Relaxed structures: Rh(111) on La2O3(0001) (A-type sesquioxide structure)

The metal film is strained to fit the substrate, and the learned potential PET-MAD placed it. DFT then relaxed the substrate's upper half and the film's two nearest planes, with the rest of the film rigid.

The substrate's slab alone (16 La and 24 O atoms), relaxed in r2SCAN+rVV10:
40
Lattice="7.8573 0 0 -3.9287 6.8046 0 0 0 30.3347" pbc="T T F"
O 0.005 2.272 5.5
O 3.934 2.272 5.5
O -1.959 5.675 5.5
O 1.97 5.675 5.5
La 1.982 1.147 6.103
La 5.91 1.147 6.103
La 0.017 4.549 6.103
La 3.946 4.549 6.103
O 1.945 3.388 7.606
O 5.874 3.388 7.606
O -0.019 6.79 7.606
O 3.91 6.79 7.606
La 0.004 2.271 9.084
La 3.933 2.271 9.084
La -1.96 5.673 9.084
La 1.968 5.673 9.084
O 1.964 1.134 9.743
O 5.893 1.134 9.743
O 0 4.536 9.743
O 3.929 4.536 9.743
O 0 2.268 11.527
O 3.929 2.268 11.527
O -1.964 5.671 11.527
O 1.964 5.671 11.527
La 1.965 1.132 12.183
La 5.894 1.132 12.183
La 0.001 4.534 12.183
La 3.929 4.534 12.183
O 3.924 0.007 13.665
O 7.852 0.007 13.665
O 1.959 3.409 13.665
O 5.888 3.409 13.665
La -0.002 2.256 15.169
La 3.927 2.256 15.169
La -1.966 5.658 15.169
La 1.963 5.658 15.169
O 1.961 1.128 15.774
O 5.89 1.128 15.774
O -0.003 4.53 15.774
O 3.925 4.53 15.774

The strained film alone (36 Rh atoms), relaxed in r2SCAN+rVV10:
36
Lattice="7.8573 0 0 -3.9287 6.8046 0 0 0 30.3347" pbc="T T F"
Rh 0.6 0.314 17.965
Rh 3.219 0.314 17.965
Rh 5.838 0.314 17.965
Rh -0.71 2.582 17.965
Rh 1.909 2.582 17.965
Rh 4.528 2.582 17.965
Rh -2.019 4.85 17.965
Rh 0.6 4.85 17.965
Rh 3.219 4.85 17.965
Rh 1.908 1.069 20.159
Rh 4.527 1.069 20.159
Rh 7.146 1.069 20.159
Rh 0.599 3.338 20.159
Rh 3.218 3.338 20.159
Rh 5.837 3.338 20.159
Rh -0.711 5.606 20.159
Rh 1.908 5.606 20.159
Rh 4.527 5.606 20.159
Rh 0.598 1.826 22.345
Rh 3.217 1.826 22.345
Rh 5.836 1.826 22.345
Rh -0.712 4.095 22.345
Rh 1.907 4.095 22.345
Rh 4.527 4.095 22.345
Rh -2.021 6.363 22.345
Rh 0.598 6.363 22.345
Rh 3.217 6.363 22.345
Rh 0.598 0.314 24.532
Rh 3.217 0.314 24.532
Rh 5.836 0.314 24.532
Rh -0.712 2.582 24.532
Rh 1.907 2.582 24.532
Rh 4.526 2.582 24.532
Rh -2.021 4.851 24.532
Rh 0.598 4.851 24.532
Rh 3.217 4.851 24.532
